Relaxed surfaces of LaGa3Cu (P4/nmm)

Miller indices refer to the conventional cell with roughly a = 4.3 Å, c = 10.5 Å. A slab's termination, or an adsorbate's site, needn't be the most stable one. Unless it was free, the lattice is the bulk crystal's, which may come from another functional.

A (112) slab with Ga16La4 beyond the crystal's formula (4 Cu, 28 Ga and 8 La atoms), relaxed in r2SCAN:
40
Lattice="6.1518 0 0 0 11.8969 0 0 0 25.0043" pbc="T T F"
Ga 0 10.314 7.793
Ga 0 4.446 7.927
Ga 1.759 2.678 8.381
Ga 4.392 2.678 8.381
La 3.076 11.519 8.527
La 3.076 5.632 8.568
Ga 1.709 8.604 8.563
Ga 4.442 8.604 8.563
Ga 0 0.795 8.682
Ga 0 6.735 9.02
Ga 3.076 3.229 10.682
Ga 3.076 8.969 10.728
Ga 1.43 1.243 11.018
Ga 4.722 1.243 11.018
Cu 1.389 7.198 11.073
Cu 4.763 7.198 11.073
La 0 10.144 11.182
La 0 4.266 11.27
Ga 3.076 11.26 11.748
Ga 3.076 5.5 11.878
Ga 0 7.16 13.127
Ga 0 1.4 13.256
La 3.076 8.395 13.734
La 3.076 2.516 13.823
Cu 1.687 5.462 13.932
Cu 4.465 5.462 13.932
Ga 1.646 11.417 13.986
Ga 4.506 11.417 13.986
Ga 0 3.692 14.276
Ga 0 9.432 14.322
Ga 3.076 5.925 15.984
Ga 3.076 11.865 16.322
Ga 1.366 4.056 16.442
Ga 4.785 4.056 16.442
La 0 7.028 16.436
La 0 1.141 16.478
Ga 1.317 9.982 16.623
Ga 4.835 9.982 16.623
Ga 3.076 8.214 17.077
Ga 3.076 2.346 17.211

A (112) slab with Ga24La6 beyond the crystal's formula (10 Cu, 54 Ga and 16 La atoms), relaxed in r2SCAN:
80
Lattice="11.8969 0 0 0 12.3035 0 0 0 25.0043" pbc="T T F"
Ga 10.298 0.036 7.864
Ga 10.2 6.034 7.94
Ga 4.469 0.021 7.973
Ga 4.486 6.175 7.979
Ga 2.682 1.785 8.37
Ga 2.678 4.422 8.367
Ga 2.681 7.933 8.379
Ga 2.681 10.563 8.387
Ga 8.586 1.809 8.464
La 11.506 3.077 8.509
Ga 8.605 7.898 8.54
La 11.528 9.255 8.548
La 5.659 3.092 8.575
Ga 0.773 6.182 8.618
La 5.645 9.247 8.583
Ga 8.608 10.617 8.583
Ga 0.8 0.017 8.685
Cu 8.602 4.408 8.755
Ga 6.763 0.045 9.082
Ga 6.795 6.158 9.051
Ga 8.947 3.02 10.698
Ga 3.2 3.102 10.672
Ga 3.203 9.246 10.691
Ga 8.986 9.235 10.737
Ga 1.228 1.435 11.026
Ga 1.207 4.743 10.965
Cu 7.204 4.731 11.027
Ga 1.224 7.581 10.992
Ga 1.219 10.894 11.023
Cu 7.172 7.611 11.072
Cu 7.183 10.874 11.078
La 10.119 0.001 11.193
Cu 7.151 1.4 11.157
La 10.117 6.155 11.188
La 4.265 0.009 11.3
La 4.252 6.172 11.267
Ga 11.245 3.076 11.733
Ga 11.266 9.226 11.771
Ga 5.464 3.121 11.865
Ga 5.463 9.245 11.926
Ga 7.198 6.134 13.078
Ga 7.196 12.258 13.14
Ga 1.394 6.154 13.234
Ga 1.416 0 13.272
La 8.396 3.067 13.704
La 8.408 9.208 13.737
Cu 5.509 1.676 13.847
La 2.541 3.075 13.811
La 2.543 9.225 13.816
Cu 5.477 4.506 13.926
Cu 5.488 7.768 13.933
Ga 11.433 1.641 13.979
Ga 11.441 4.485 13.982
Ga 11.437 7.799 14.012
Cu 5.457 10.649 13.978
Ga 11.454 10.636 14.039
Ga 3.714 0.056 14.306
Ga 3.674 6.144 14.267
Ga 9.457 6.134 14.313
Ga 9.46 12.278 14.333
Ga 5.898 3.031 15.922
Ga 5.865 9.221 15.953
Cu 4.059 10.972 16.25
Ga 11.86 3.059 16.319
Ga 4.052 4.762 16.421
La 7.015 6.132 16.422
Ga 11.887 9.197 16.386
La 7.001 12.288 16.429
La 1.154 -0.001 16.496
Ga 4.074 1.267 16.541
La 1.132 6.124 16.457
Ga 4.055 7.481 16.464
Ga 9.979 1.291 16.634
Ga 9.979 4.817 16.617
Ga 9.979 7.447 16.626
Ga 9.982 10.958 16.637
Ga 8.191 3.055 17.031
Ga 8.174 9.204 17.025
Ga 2.362 3.04 17.141
Ga 2.46 9.345 17.065

A (112) slab with Ga8La2 beyond the crystal's formula (6 Cu, 26 Ga and 8 La atoms), relaxed in r2SCAN:
40
Lattice="6.1518 0 0 0 11.8969 0 0 0 25.0043" pbc="T T F"
Ga 6.092 4.544 8.036
Ga 0.045 10.224 7.98
Ga 1.696 2.711 8.38
Ga 4.341 2.712 8.359
Ga 4.284 8.623 8.38
La 3.042 11.549 8.537
Ga 6.099 0.804 8.635
La 3.027 5.691 8.608
Cu 1.699 8.645 8.766
Ga 6.066 6.866 9.121
Ga 3.03 3.169 10.678
Ga 3.155 8.933 10.682
Ga 1.388 1.184 10.994
Ga 4.714 1.207 11.014
Cu 1.451 7.194 11.019
Cu 4.689 7.093 11.207
La 0.01 10.072 11.177
La 6.121 4.243 11.294
Ga 3.083 11.225 11.748
Ga 2.986 5.422 11.905
Ga 0.089 7.239 13.099
Ga 6.145 1.435 13.256
La 3.107 8.417 13.711
La 3.066 2.588 13.827
Cu 4.538 5.567 13.797
Cu 1.625 5.467 13.985
Ga 1.688 11.476 14.011
Ga 4.514 11.453 13.99
Ga 6.073 3.727 14.322
Ga 0.046 9.491 14.327
Ga 3.162 5.794 15.883
Cu 1.377 4.015 16.238
La 0.048 6.969 16.397
Ga 3.129 11.856 16.369
La 0.034 1.112 16.468
Ga 4.943 4.037 16.625
Ga 1.38 9.949 16.624
Ga 4.887 9.948 16.645
Ga 3.031 2.436 17.025
Ga 3.135 8.116 16.968

A (112) slab with Ga16La4 beyond the crystal's formula (12 Cu, 52 Ga and 16 La atoms), relaxed in r2SCAN:
80
Lattice="11.8969 0 0 0 12.3035 0 0 0 25.0043" pbc="T T F"
Ga 10.292 0.004 7.905
Ga 4.505 0 8.022
Ga 4.536 6.152 8.045
Ga 10.151 6.161 8.062
Ga 2.694 1.763 8.367
Ga 8.603 1.804 8.429
Ga 2.695 4.404 8.365
Ga 2.698 7.902 8.387
Ga 2.696 10.543 8.388
Ga 8.603 10.501 8.425
La 11.528 3.056 8.525
La 11.533 9.25 8.533
La 5.674 3.08 8.592
Ga 0.778 6.152 8.625
La 5.683 9.226 8.628
Ga 0.804 0.003 8.68
Cu 8.627 4.416 8.744
Cu 8.632 7.902 8.741
Ga 6.855 6.156 9.124
Ga 6.823 12.3 9.098
Ga 8.936 3.009 10.684
Ga 3.163 3.078 10.671
Ga 3.176 9.23 10.696
Ga 8.94 9.3 10.688
Ga 1.207 1.414 11.028
Ga 1.196 4.747 10.992
Ga 1.192 7.561 10.988
Ga 1.201 10.886 11.027
Cu 7.13 1.41 11.147
Cu 7.163 4.663 11.057
Cu 7.164 7.656 11.051
La 10.085 0 11.17
La 10.05 6.153 11.161
Cu 7.124 10.88 11.153
La 4.245 6.158 11.3
La 4.247 12.302 11.297
Ga 11.232 3.078 11.729
Ga 11.23 9.224 11.752
Ga 5.422 3.077 11.854
Ga 5.422 9.22 11.961
Ga 7.238 6.159 13.043
Ga 7.238 -0.001 13.151
Ga 1.43 6.155 13.253
Ga 1.428 12.302 13.275
La 8.413 3.078 13.708
La 8.415 9.222 13.705
La 2.575 3.076 13.834
La 2.61 9.227 13.843
Cu 5.531 1.666 13.858
Cu 5.536 4.499 13.851
Cu 5.497 10.717 13.947
Ga 11.453 1.661 13.976
Ga 11.46 4.494 13.977
Cu 5.496 7.723 13.953
Ga 11.468 7.818 14.016
Ga 11.465 10.632 14.013
Ga 3.724 0.067 14.32
Ga 3.72 6.079 14.317
Ga 9.484 6.15 14.308
Ga 9.497 12.301 14.333
Ga 5.838 3.08 15.907
Ga 5.805 9.223 15.88
Ga 11.856 3.073 16.324
Cu 4.028 7.477 16.264
Cu 4.033 10.964 16.26
La 6.977 6.154 16.376
Ga 11.882 9.227 16.379
La 6.986 12.299 16.412
La 1.132 0.019 16.479
La 1.127 6.129 16.471
Ga 4.057 1.272 16.575
Ga 9.967 1.313 16.637
Ga 9.964 4.837 16.616
Ga 4.057 4.879 16.579
Ga 9.962 7.478 16.618
Ga 9.965 10.975 16.64
Ga 2.509 9.219 16.942
Ga 8.156 3.076 16.983
Ga 8.124 9.227 16.959
Ga 2.368 3.072 17.1

A (112) slab with Ga8La2 beyond the crystal's formula (14 Cu, 50 Ga and 16 La atoms), relaxed in r2SCAN:
80
Lattice="11.8969 0 0 0 12.3035 0 0 0 25.0043" pbc="T T F"
Ga 10.394 12.238 7.797
Ga 4.517 0.016 8.006
Ga 10.386 6.097 7.957
Ga 4.485 6.166 8.038
Ga 2.726 1.783 8.344
Ga 8.651 1.631 8.431
Ga 2.717 4.38 8.352
Ga 2.73 7.952 8.373
Ga 2.735 10.555 8.378
La 11.541 3.066 8.517
La 11.557 9.248 8.519
La 5.705 3.093 8.623
Ga 0.859 0.027 8.667
Ga 0.886 6.157 8.652
La 5.753 9.226 8.697
Cu 8.65 4.691 8.822
Cu 8.647 7.404 8.866
Cu 8.679 10.995 8.892
Ga 6.723 0.097 9.228
Ga 6.66 6.114 9.269
Ga 8.95 9.188 10.443
Ga 8.972 3.029 10.566
Ga 3.169 3.09 10.671
Ga 3.195 9.244 10.688
Ga 1.221 1.428 11.039
Ga 1.212 4.744 11.026
Ga 1.213 7.583 11.019
Cu 7.16 10.766 11.048
Ga 1.205 10.894 11
Cu 7.146 4.553 11.086
Cu 7.123 7.699 11.1
La 10.126 0.013 11.175
Cu 7.086 1.583 11.195
La 10.115 6.128 11.203
La 4.231 0.014 11.33
La 4.214 6.164 11.383
Ga 11.231 3.074 11.725
Ga 11.206 9.225 11.703
Ga 5.344 3.123 11.983
Ga 5.397 9.257 11.99
Ga 7.263 6.122 13.014
Ga 7.316 12.256 13.021
Ga 1.43 0.002 13.28
Ga 1.454 6.154 13.301
La 8.446 9.215 13.621
La 8.429 3.062 13.674
Cu 5.574 1.493 13.809
La 2.534 3.062 13.829
La 2.546 9.251 13.802
Cu 5.537 7.68 13.905
Cu 5.515 10.827 13.918
Ga 11.439 1.648 13.965
Ga 11.456 4.485 14.005
Cu 5.5 4.614 13.957
Ga 11.447 7.797 13.985
Ga 11.449 10.636 13.979
Ga 9.465 6.135 14.317
Ga 9.491 12.29 14.334
Ga 3.688 0.047 14.438
Ga 3.711 6.191 14.561
Ga 6 9.265 15.736
Ga 5.937 2.979 15.776
Cu 3.981 4.385 16.112
Cu 4.013 7.975 16.139
Cu 4.01 10.688 16.182
Ga 11.801 3.049 16.338
La 6.907 6.154 16.307
Ga 11.774 9.222 16.352
La 6.955 12.286 16.382
La 1.119 0.01 16.487
La 1.103 6.131 16.485
Ga 4.009 1.445 16.573
Ga 9.925 4.825 16.626
Ga 9.93 7.427 16.631
Ga 9.934 1.292 16.66
Ga 9.943 10.999 16.652
Ga 8.143 3.06 16.998
Ga 8.175 9.213 16.966
Ga 2.274 9.282 17.047
Ga 2.266 3.141 17.207

A (112) slab (8 Cu, 24 Ga and 8 La atoms), relaxed in r2SCAN:
40
Lattice="6.1518 0 0 0 11.8969 0 0 0 25.0043" pbc="T T F"
Ga 0 10.407 7.879
Ga 0 4.497 8.03
Ga 1.782 2.735 8.361
Ga 4.37 2.735 8.361
La 3.076 11.571 8.532
Ga 0 0.887 8.667
La 3.076 5.744 8.692
Cu 1.296 8.668 8.858
Cu 4.856 8.668 8.858
Ga 0 6.651 9.288
Ga 3.076 8.97 10.428
Ga 3.076 3.19 10.684
Ga 1.42 1.222 11.025
Ga 4.732 1.222 11.025
Cu 1.608 7.132 11.09
Cu 4.544 7.132 11.09
La 0 10.135 11.198
La 0 4.22 11.389
Ga 3.076 11.219 11.706
Ga 3.076 5.363 12.025
Ga 0 7.297 12.98
Ga 0 1.441 13.298
La 3.076 8.44 13.615
La 3.076 2.526 13.806
Cu 1.468 5.528 13.915
Cu 4.684 5.528 13.915
Ga 1.656 11.438 13.979
Ga 4.496 11.438 13.979
Ga 0 9.47 14.32
Ga 0 3.691 14.576
Ga 3.076 6.009 15.716
Cu 1.78 3.993 16.147
Cu 4.372 3.993 16.147
La 0 6.916 16.312
Ga 3.076 11.773 16.337
La 0 1.089 16.472
Ga 1.294 9.925 16.643
Ga 4.858 9.925 16.643
Ga 3.076 8.163 16.974
Ga 3.076 2.253 17.125
